Relaxed surfaces of RhAs11S12Br12 (P1)

Miller indices refer to the conventional cell with roughly a = 8.2 Å, b = 11.7 Å, c = 9.0 Å, alpha = 89.8°, beta = 94.7°, gamma = 90.2°. A slab's termination, or an adsorbate's site, needn't be the most stable one. Unless it was free, the lattice is the bulk crystal's, which may come from another functional.

A (101) slab (22 As, 24 Br, 2 Rh and 24 S atoms), relaxed in r2SCAN+rVV10 with the first 24 atoms held:
72
Lattice="11.523 0 0 0.0107 12.9196 0 0 0 23.968" pbc="T T F"
S 4.234 12.538 10.105
S 7.604 12.557 10.117
S 1.746 6.024 10.322
S 5.597 6.031 10.327
S 9.4 6.024 10.321
S 0.144 12.501 10.297
Br 3.838 3.138 10.786
Br 7.639 3.13 10.785
Br 11.507 3.14 10.801
Br 5.738 9.537 10.781
Br 1.921 9.65 10.81
Br 9.547 9.715 10.813
Br 1.873 1.082 13.17
Br 5.71 1.099 13.172
Br 9.558 1.068 13.155
Br 11.451 7.572 13.203
Br 3.993 7.454 13.299
Br 7.589 7.567 13.296
S 5.848 4.557 13.645
S 9.664 4.669 13.644
S 3.655 11.14 13.649
S 7.464 11.15 13.649
S 1.973 4.638 13.666
S 11.309 11.137 13.676
Br 11.489 1.667 7.217
Br 1.887 8.093 7.186
Br 5.742 8.106 7.167
Br 9.593 8.091 7.179
Br 4.049 1.538 7.307
Br 7.635 1.652 7.323
S 9.7 11.675 7.65
S 3.672 5.222 7.659
S 7.49 5.231 7.663
S 11.33 5.227 7.685
S 2.009 11.642 7.676
S 5.886 11.556 7.658
Rh 5.926 0.562 8.793
As 9.86 0.608 8.949
As 2.236 0.539 8.987
As 1.37 4.179 9.027
As 5.247 4.2 9.013
As 9.047 4.178 9.012
As 3.293 7.06 8.957
As 7.158 7.074 8.977
As 10.967 7.073 8.98
As 4.341 10.501 8.965
As 0.409 10.625 9.04
As 8.066 10.635 8.952
Rh 5.899 6.478 14.779
As 4.31 3.49 14.949
As 8.036 3.626 14.941
As 9.847 6.513 14.945
As 3.266 0.043 14.96
As 7.119 0.064 14.97
As 10.932 0.055 14.968
As 0.386 3.617 15.048
As 2.223 6.453 14.971
As 1.336 10.083 15.024
As 5.217 10.106 15.01
As 9.006 10.084 15.007
S 4.199 5.531 16.087
S 7.57 5.552 16.098
S 0.112 5.505 16.29
S 1.714 11.933 16.314
S 5.558 11.946 16.315
S 9.37 11.935 16.312
Br 5.706 2.53 16.77
Br 1.889 2.663 16.81
Br 9.52 2.728 16.812
Br 3.811 9.057 16.79
Br 7.604 9.052 16.783
Br 11.475 9.06 16.803

A (101) slab (22 As, 24 Br, 2 Rh and 24 S atoms), relaxed in r2SCAN+rVV10 with the first 24 atoms held:
72
Lattice="11.523 0 0 0.0107 12.9196 0 0 0 26.3073" pbc="T T F"
Br 9.558 1.068 13.138
Br 1.873 1.082 13.152
Br 5.71 1.099 13.155
Br 11.451 7.572 13.186
Br 3.993 7.454 13.281
Br 7.589 7.567 13.279
S 1.973 4.638 13.649
S 5.848 4.557 13.628
S 9.664 4.669 13.626
S 3.655 11.14 13.631
S 7.464 11.15 13.632
S 11.309 11.137 13.658
Rh 5.897 6.476 14.765
As 3.27 0.046 14.943
As 4.303 3.49 14.924
As 8.024 3.627 14.913
As 9.851 6.512 14.937
As 7.129 0.065 14.959
As 10.935 0.057 14.957
As 0.37 3.616 14.998
As 2.224 6.45 14.964
As 1.35 10.086 14.989
As 5.231 10.109 14.973
As 9.021 10.087 14.969
Br 4.598 8.611 6.732
Br 7.71 1.494 6.767
Br 0.471 1.942 6.866
S 10.681 4.992 7.074
Br 4.264 1.594 7.179
S 6.745 5.262 7.201
S 2.677 5.294 7.266
S 9.711 11.321 7.323
S 6.018 11.514 7.384
S 2.502 11.493 7.47
As 11.024 6.996 8.097
As 2.017 7.159 8.354
As 0.586 3.861 8.461
As 8.243 4.157 8.518
As 9.796 0.259 8.604
Rh 6.177 0.542 8.552
As 4.302 10.421 8.583
As 7.84 10.438 8.555
As 2.68 0.395 8.74
As 4.378 4.503 8.718
As 6.711 6.97 8.775
As 0.133 10.384 9.336
S 7.832 12.402 9.79
S 0.58 6.272 9.916
S 4.824 6.346 9.918
Br 6.618 2.654 10.01
S 8.289 5.831 10.018
S 4.506 12.61 9.968
S 11.431 12.449 10.122
Br 10.581 3.014 10.29
Br 3.012 3.493 10.491
Br 9.793 9.407 10.599
Br 6.181 9.506 10.623
Br 1.908 9.812 10.904
S 4.202 5.532 16.057
S 7.567 5.545 16.082
S 0.103 5.492 16.26
S 1.714 11.931 16.289
S 5.565 11.944 16.291
S 9.376 11.928 16.293
Br 7.614 9.049 16.749
Br 3.83 9.059 16.748
Br 5.695 2.536 16.751
Br 1.884 2.652 16.763
Br 9.513 2.723 16.78
Br 11.498 9.049 16.773
Br 2.789 6.099 18.683
Br 1.181 6.846 20.165

A (001) slab (22 As, 24 Br, 2 Rh and 24 S atoms), relaxed in r2SCAN+rVV10 with the first 43 atoms held:
72
Lattice="8.4087 0 0 0.0386 11.523 0 0 0 34.2414" pbc="T T F"
Br 5.629 0.064 11.78
Br 5.705 3.926 11.849
Br 5.639 7.522 11.931
Br 0.806 0.024 13.247
Br 0.8 3.892 13.243
Br 0.819 7.693 13.238
Rh 6.002 5.616 13.669
As 6.136 1.662 13.765
As 6.137 9.289 13.828
S 3.909 1.857 14.156
S 3.844 5.673 14.237
S 3.929 9.548 14.193
S 6.281 3.948 15.259
S 6.27 7.317 15.265
S 6.394 11.407 15.426
As 4.098 3.496 15.801
As 4.023 7.217 15.907
As 4.177 11.15 15.868
Br 1.032 1.973 16.376
Br 1.079 5.821 16.366
Br 1.078 9.657 16.376
Br 4.773 2.01 17.771
Br 4.751 9.636 17.815
Br 4.638 5.819 17.876
As 1.613 0.593 18.373
As 1.633 4.4 18.369
As 1.621 8.258 18.371
S 7.807 4.083 18.742
S 7.812 7.892 18.749
S 7.803 0.237 18.77
S 1.831 2.166 20.053
S 1.853 5.969 20.052
S 1.857 9.821 20.054
As 8.007 2.524 20.438
As 8.038 6.315 20.425
As 8.046 10.195 20.453
Br 4.963 0.105 20.975
Br 5.039 3.967 21.044
Br 4.972 7.563 21.127
Br 0.14 0.065 22.443
Br 0.134 3.933 22.438
Br 0.153 7.735 22.434
Rh 5.336 5.657 22.865
Br 1.794 1.961 7.196
Br 1.831 5.796 7.183
Br 1.792 9.649 7.19
As 2.256 0.564 9.142
As 2.285 4.388 9.121
As 2.254 8.24 9.117
S 0.07 4.043 9.536
S 0.054 7.853 9.537
S 0.046 0.203 9.555
S 2.499 2.092 10.868
S 2.528 5.915 10.854
S 2.515 9.758 10.856
As 0.292 2.49 11.24
As 0.324 6.286 11.223
As 0.318 10.168 11.249
As 5.478 1.701 22.941
As 5.464 9.32 23.018
S 3.276 1.89 23.384
S 3.291 9.65 23.421
S 3.177 5.723 23.451
S 5.645 4.01 24.449
S 5.604 7.336 24.465
S 5.843 11.446 24.591
As 3.509 3.494 25.066
As 3.383 7.243 25.147
As 3.672 11.174 25.173
Br 4.364 2.062 26.923
Br 4.302 9.629 26.977
Br 3.852 5.847 27.079

A (10-3) slab (44 As, 48 Br, 4 Rh and 48 S atoms), relaxed in r2SCAN+rVV10 with the first 84 atoms held:
144
Lattice="11.523 0 0 0.1235 26.2249 0 0 0 29.2487" pbc="T T F"
As 2.319 2.057 11.482
As 9.947 2.056 11.55
As 11.098 15.149 11.547
As 3.432 15.165 11.542
Rh 5.993 2.228 11.588
As 7.291 15.143 11.553
As 4.494 21.652 11.745
As 1.474 8.425 11.843
As 0.56 21.533 11.831
As 5.355 8.429 11.871
As 9.145 8.442 11.852
As 8.215 21.607 11.875
S 1.841 6.485 12.996
S 5.693 6.477 13
S 9.496 6.486 12.996
S 0.296 19.613 13.022
Br 4.088 3.184 13.086
Br 5.862 12.506 13.067
S 4.386 19.773 13.134
S 7.755 19.754 13.147
Br 0.175 25.575 13.117
Br 4.028 25.589 13.12
Br 7.83 25.594 13.114
Br 7.684 3.139 13.191
Br 0.023 3.222 13.233
Br 2.044 12.433 13.159
Br 9.671 12.404 13.216
Br 2.036 16.378 13.219
Br 5.872 16.368 13.233
Br 9.72 16.397 13.212
S 6.038 22.4 13.248
S 11.433 9.211 13.346
S 2.163 22.348 13.314
S 3.778 9.234 13.36
S 7.587 9.229 13.369
S 9.855 22.355 13.351
As 2.415 20.407 14.431
As 3.404 7.291 14.491
As 7.263 7.268 14.501
As 11.07 7.274 14.495
As 10.042 20.407 14.498
Rh 6.088 20.578 14.536
As 4.466 13.777 14.694
As 1.446 0.55 14.792
As 5.326 0.555 14.819
As 9.117 0.568 14.801
As 0.532 13.658 14.779
As 8.187 13.732 14.823
S 1.936 24.835 15.945
S 5.788 24.827 15.949
S 9.591 24.836 15.945
Br 5.834 4.631 16.016
S 0.268 11.738 15.97
Br 4.184 21.534 16.034
Br 2.016 4.559 16.107
S 4.358 11.898 16.083
S 7.727 11.88 16.095
Br 0.147 17.7 16.065
Br 4 17.715 16.069
Br 7.801 17.719 16.062
Br 7.78 21.489 16.139
Br 9.642 4.529 16.165
Br 2.007 8.503 16.167
Br 5.844 8.494 16.182
Br 9.692 8.522 16.16
S 6.01 14.525 16.197
Br 0.119 21.573 16.182
S 11.405 1.336 16.294
S 3.75 1.359 16.308
S 7.559 1.354 16.317
S 2.135 14.473 16.263
S 9.826 14.48 16.3
As 2.387 12.532 17.379
As 10.014 12.532 17.447
As 3.5 25.641 17.439
As 7.358 25.619 17.45
As 11.165 25.624 17.444
Rh 6.06 12.703 17.485
As 4.437 5.903 17.642
As 0.504 5.783 17.728
As 1.541 18.9 17.74
As 9.212 18.918 17.749
As 8.159 5.857 17.772
As 5.422 18.905 17.768
Br 5.808 2.145 7.124
Br 0.09 15.067 7.242
Br 3.95 15.089 7.239
Br 7.774 15.109 7.231
Br 9.587 1.713 7.446
Br 2.028 1.775 7.36
As 0.487 3 8.83
As 4.411 3.266 8.77
As 8.157 3.17 8.886
As 1.499 16.209 8.867
As 5.354 16.234 8.875
As 9.174 16.239 8.881
S 0.204 1.167 10.129
S 1.876 14.309 10.06
S 5.721 14.324 10.058
S 9.533 14.318 10.055
Br 5.894 20.505 10.09
S 4.312 1.421 10.181
S 7.639 1.383 10.21
Br 0.064 7.3 10.174
Br 3.924 7.309 10.183
Br 7.747 7.311 10.163
S 2.007 3.957 10.346
S 5.933 4.049 10.286
Br 9.696 20.245 10.342
Br 2.076 20.335 10.253
S 9.769 3.97 10.377
S 3.817 17.082 10.396
S 7.653 17.079 10.419
S 11.499 17.058 10.396
S 0.344 3.871 18.904
S 1.937 16.989 18.897
S 5.777 16.973 18.904
S 9.594 16.983 18.885
S 4.281 4.032 19.019
S 7.659 3.978 18.975
Br 4.181 13.535 19.019
Br 1.972 0.547 19.12
Br 5.809 0.503 19.137
Br 9.648 0.573 19.105
S 5.979 6.633 19.145
Br 7.776 13.437 19.108
Br 0.103 13.621 19.117
S 2.086 6.636 19.234
S 11.499 19.729 19.233
S 3.85 19.76 19.242
S 9.764 6.593 19.285
S 7.654 19.735 19.258
As 2.273 4.671 20.317
Rh 6.004 4.79 20.4
As 7.305 17.815 20.438
As 11.128 17.817 20.411
As 3.458 17.858 20.425
As 9.88 4.671 20.476
Br 7.791 5.425 22.02
Br 4.225 5.642 21.986
Br 11.472 5.705 22.11
Br 5.898 18.947 22.081
Br 2.046 18.99 22.051
Br 9.734 18.96 22.058

A (30-1) slab (44 As, 48 Br, 4 Rh and 48 S atoms), relaxed in r2SCAN+rVV10 with the first 72 atoms held:
144
Lattice="11.523 0 0 0.145 28.3221 0 0 0 27.845" pbc="T T F"
S 4.369 19.592 12.234
S 1.813 5.219 12.304
S 5.665 5.218 12.313
S 9.468 5.219 12.304
S 0.278 19.41 12.305
S 7.738 19.592 12.257
Rh 6.071 21.205 12.34
Br 1.979 8.977 12.378
Br 5.816 8.984 12.394
Br 9.664 8.982 12.359
As 2.397 21.023 12.424
Br 4.166 22.982 12.373
Br 11.624 23.126 12.422
As 3.376 6.909 12.46
As 7.235 6.906 12.484
As 11.041 6.904 12.477
As 10.024 21.079 12.462
Br 7.762 23.045 12.468
As 4.515 28.281 12.63
As 8.091 0.042 12.74
S 5.915 1.625 12.839
Br 3.944 12.09 12.843
Br 7.745 12.087 12.835
As 1.485 14.138 12.78
As 5.365 14.164 12.792
As 9.156 14.156 12.771
Br 5.912 26.223 12.789
As 0.582 28.287 12.777
S 2.04 1.651 12.919
S 9.731 1.686 12.934
Br 0.09 12.079 12.853
S 3.789 15.849 12.946
Br 2.094 26.259 12.9
S 11.444 15.825 12.958
S 7.598 15.854 12.955
Br 9.72 26.291 12.956
S 4.263 0.076 14.964
S 7.632 0.077 14.987
S 1.852 14.025 15.034
S 5.704 14.024 15.043
S 9.507 14.026 15.034
S 0.317 28.216 15.035
Rh 5.965 1.69 15.07
Br 4.06 3.466 15.103
Br 2.018 17.783 15.109
Br 5.855 17.79 15.125
Br 9.703 17.788 15.089
As 2.291 1.507 15.154
As 9.918 1.563 15.192
Br 7.656 3.529 15.198
Br 11.518 3.61 15.152
As 3.415 15.716 15.19
As 7.274 15.712 15.215
As 11.08 15.71 15.207
As 4.409 8.766 15.361
Br 5.806 6.707 15.519
As 0.476 8.771 15.507
As 8.13 8.849 15.47
As 1.524 22.945 15.51
As 5.404 22.97 15.522
As 9.195 22.962 15.501
Br 1.988 6.743 15.63
S 5.954 10.432 15.57
S 2.079 10.458 15.65
Br 0.129 20.885 15.583
Br 3.983 20.897 15.573
Br 7.784 20.894 15.566
Br 9.614 6.775 15.687
S 9.77 10.493 15.664
S 11.483 24.631 15.688
S 3.828 24.656 15.676
S 7.637 24.66 15.685
Br 5.798 8.618 7.22
As 4.406 10.63 7.18
As 8.16 10.713 7.315
S 5.944 12.318 7.348
As 0.479 10.628 7.386
Br 1.997 8.665 7.509
S 2.046 12.379 7.454
S 9.762 12.407 7.479
Br 9.627 8.691 7.626
S 4.307 10.794 9.49
S 7.65 10.782 9.528
S 0.228 10.643 9.626
Rh 6.007 12.405 9.583
Br 4.12 14.201 9.607
As 2.352 12.264 9.678
As 9.976 12.328 9.736
Br 7.702 14.235 9.731
Br 11.542 14.339 9.694
Br 5.881 17.446 9.947
As 4.479 19.452 9.923
As 8.217 19.53 10.028
Br 0.049 3.302 10.074
Br 3.901 3.304 10.067
Br 7.735 3.305 10.051
As 1.46 5.316 10.065
As 5.318 5.324 10.068
As 9.131 5.342 10.06
As 0.548 19.443 10.069
S 5.999 21.15 10.104
S 3.771 7.042 10.223
S 11.44 7.033 10.24
S 7.588 7.061 10.236
Br 2.063 17.467 10.176
S 2.114 21.179 10.195
S 9.824 21.216 10.208
Br 9.673 17.507 10.295
S 4.278 8.885 17.689
S 7.642 8.86 17.707
S 0.278 8.699 17.756
Rh 5.98 10.484 17.797
S 1.917 22.818 17.753
S 5.761 22.82 17.766
S 9.584 22.812 17.75
As 2.265 10.293 17.88
As 9.882 10.449 17.918
Br 11.482 12.415 17.932
As 11.118 24.537 17.916
As 3.451 24.55 17.904
As 7.293 24.555 17.926
Br 2.057 26.573 17.877
Br 5.889 26.565 17.94
Br 9.729 26.572 17.868
Br 4.163 12.258 17.961
Br 7.746 12.218 18.09
As 1.384 3.424 18.237
As 9.047 3.433 18.236
Br 0.012 1.375 18.317
Br 3.859 1.377 18.345
Br 7.66 1.381 18.323
As 5.259 3.434 18.281
S 11.369 5.137 18.366
S 3.717 5.16 18.385
S 7.509 5.156 18.396
S 5.634 3.345 20.526
S 9.466 3.344 20.483
S 1.781 3.35 20.485
Br 9.603 7.108 20.523
As 3.325 5.079 20.61
As 7.176 5.081 20.638
As 11.001 5.079 20.596
Br 1.937 7.111 20.574
Br 5.766 7.092 20.644

A (1-11) slab (22 As, 24 Br, 2 Rh and 24 S atoms), relaxed in r2SCAN+rVV10 with the first 42 atoms held:
72
Lattice="12.9196 0 0 -5.916 12.9553 0 0 0 28.9595" pbc="T T F"
S 1.345 8.743 11.474
As 2.273 11.268 11.608
Br 2.766 2.23 11.66
Br -1.551 6.936 12.025
As 5.836 10.497 12.062
S 12.804 0.137 12.209
S 7.683 6.795 12.493
Rh -0.575 9.311 12.461
Br 9.113 0.492 12.579
Br 4.823 5.001 12.888
S 0.356 11.4 12.86
As 8.712 8.814 12.955
S 1.267 5.316 13.283
As 2.413 7.973 13.337
Br -3.136 11.747 13.433
Br 11.254 3.286 13.818
As 5.857 7.068 13.831
S 6.884 9.722 13.971
S 7.689 3.376 14.304
As -0.545 6.145 14.335
Br 3.378 10.055 14.31
S 0.378 8.406 14.406
Br 4.84 1.59 14.648
As 8.739 5.379 14.762
S 1.239 1.907 15.034
As 2.29 4.518 15.22
Br -3.141 8.376 15.19
As 5.85 3.653 15.625
S 6.894 6.304 15.746
Br 5.346 12.859 15.685
As -0.604 2.677 16.11
Br 3.268 6.682 16.099
S 1.763 12.909 16.058
Br -1.104 11.14 16.441
As 8.741 1.953 16.523
S 0.419 4.867 16.466
S -4.562 11.478 16.798
As 2.283 1.048 16.932
Br 9.779 4.965 16.983
Br 5.463 9.671 17.348
As 5.845 0.278 17.385
S 6.897 2.873 17.532
S 0.339 3.656 7.25
Br 4.277 0.18 8.385
Br 9.924 3.228 8.624
As -1.028 4.634 8.669
S 0.606 0.62 8.966
As 1.573 2.741 9.072
Br 4.785 11.905 9.371
S 1.307 12.161 9.707
As 11.725 0.95 10.331
Br -1.617 10.169 10.358
S 0.088 3.732 10.456
As -0.685 12.562 10.551
S 7.692 10.217 10.758
Br 4.802 8.364 11.137
As -4.16 12.355 11.192
Rh 6.41 12.054 17.813
Br 3.25 3.253 17.882
S 0.373 1.229 18.185
S 8.108 7.993 18.351
As 2.556 11.196 18.439
As -3.454 10.811 18.646
Br 4.292 12.879 19.082
Br -1.321 7.979 19.289
S 0.827 12.296 19.293
Br -2.537 12.855 19.63
S 7.429 11.238 19.72
As 6.865 8.973 19.95
As 9.47 7.121 19.953
Br 2.812 9.791 20.311
S 8.65 8.626 21.412

A (10-1) slab (22 As, 24 Br, 2 Rh and 24 S atoms), relaxed in r2SCAN+rVV10 with the first 32 atoms held:
72
Lattice="11.523 0 0 0.0671 12.0211 0 0 0 25.475" pbc="T T F"
S 1.813 2.316 10.062
S 5.665 2.311 10.069
S 9.468 2.317 10.062
S 0.24 8.353 10.076
S 4.33 8.547 10.096
S 7.699 8.537 10.116
As 2.358 9.736 10.915
Rh 6.032 9.936 10.923
As 7.235 3.737 10.989
As 11.041 3.739 10.981
As 3.376 3.751 10.969
As 9.986 9.768 10.974
Br 1.979 5.63 11.835
Br 9.664 5.643 11.82
Br 4.127 11.504 11.76
Br 5.816 5.629 11.853
Br 7.723 11.517 11.873
Br 11.585 11.61 11.869
Br 5.806 2.182 13.602
Br 1.988 2.163 13.718
Br 0.09 8.178 13.667
Br 3.944 8.193 13.663
Br 7.745 8.194 13.655
Br 9.614 2.166 13.783
As 4.409 4.087 14.396
As 0.476 4.026 14.529
As 8.13 4.111 14.532
As 1.485 10.046 14.538
As 9.156 10.066 14.537
As 5.365 10.064 14.56
S 5.954 5.477 15.339
S 2.079 5.463 15.422
Br 5.829 7.666 7.088
Br 0.048 1.619 7.208
Br 3.9 1.625 7.202
Br 7.733 1.632 7.191
Br 2.011 7.591 7.31
Br 9.636 7.563 7.431
As 4.429 9.478 7.969
As 1.459 3.42 8.111
As 5.317 3.427 8.118
As 9.131 3.447 8.118
As 0.506 9.406 8.097
As 8.171 9.503 8.1
S 5.96 10.898 8.905
S 3.769 4.887 9.037
S 11.438 4.87 9.047
S 2.079 10.885 9.003
S 9.779 10.911 9.031
S 7.589 4.897 9.057
S 11.455 11.489 15.447
S 9.742 5.495 15.472
S 3.805 11.514 15.46
S 7.603 11.508 15.47
S 0.287 2.938 16.499
S 4.275 3.135 16.523
S 7.639 3.099 16.53
S 1.882 8.931 16.486
S 5.725 8.919 16.497
S 9.548 8.927 16.477
As 2.253 4.301 17.334
Rh 5.977 4.507 17.346
As 3.426 10.4 17.4
As 7.266 10.39 17.423
As 11.088 10.39 17.398
As 9.857 4.422 17.453
Br 1.959 0.196 18.295
Br 5.79 0.158 18.344
Br 9.629 0.208 18.265
Br 4.168 6.017 18.299
Br 11.471 6.166 18.346
Br 7.749 5.906 18.411

A (100) slab (22 As, 24 Br, 2 Rh and 24 S atoms), relaxed in r2SCAN+rVV10 with the first 36 atoms held:
72
Lattice="9.2199 0 0 -0.0487 11.5229 0 0 0 29.5465" pbc="T T F"
S 0.359 3.656 11.446
S 0.336 7.465 11.454
S 0.347 11.311 11.465
As 2.052 1.359 11.795
As 2.008 5.24 11.798
As 2.006 9.03 11.781
Br 3.979 3.826 12.461
Br 3.968 7.628 12.455
Br 3.955 11.496 12.474
Br 7.099 1.875 12.939
Br 7.068 9.559 12.919
Br 7.072 5.711 12.953
As 9.044 3.28 13.63
As 9.012 10.945 13.647
As 9.023 7.139 13.654
S 1.492 1.724 13.981
S 1.473 5.576 13.99
S 1.458 9.379 13.981
S 4.716 1.964 15.626
S 4.748 5.84 15.557
S 4.645 9.656 15.629
As 6.407 4.302 15.85
As 6.28 8.023 15.931
As 6.375 0.368 15.989
Br 8.32 5.706 16.611
Br 8.269 1.889 16.707
Br 8.19 9.515 16.751
Br 2.327 3.975 17.174
Br 2.224 7.57 17.246
Br 2.143 11.432 17.178
Rh 4.026 5.886 17.668
As 4.191 2.214 17.803
As 4.094 9.84 17.822
S 5.605 4.191 18.045
S 5.584 7.56 18.067
S 5.776 0.101 18.167
S 5.319 5.879 7.113
S 5.269 1.979 7.209
S 5.198 9.715 7.22
As 7.001 4.37 7.444
As 6.878 8.121 7.546
As 6.98 0.436 7.654
Br 8.898 5.777 8.055
Br 8.807 1.966 8.341
Br 8.707 9.569 8.433
Br 2.891 4.044 8.744
Br 2.8 7.63 8.842
Br 2.703 11.487 8.784
Rh 4.603 5.948 9.233
As 4.738 2.288 9.368
As 4.632 9.915 9.404
S 6.181 4.26 9.611
S 6.162 7.601 9.644
S 6.316 0.17 9.794
S 8.992 3.626 19.833
S 8.971 7.419 19.845
S 8.984 11.277 19.822
As 1.483 1.302 20.194
As 1.443 5.178 20.229
As 1.44 8.964 20.185
Br 3.405 3.784 20.877
Br 3.39 7.583 20.855
Br 3.381 11.457 20.858
Br 6.49 9.499 21.329
Br 6.514 1.83 21.354
Br 6.491 5.663 21.433
As 8.427 3.221 21.986
As 8.402 7.072 22.015
As 8.403 10.897 21.976
S 0.915 1.697 22.364
S 0.892 5.55 22.403
S 0.891 9.381 22.362
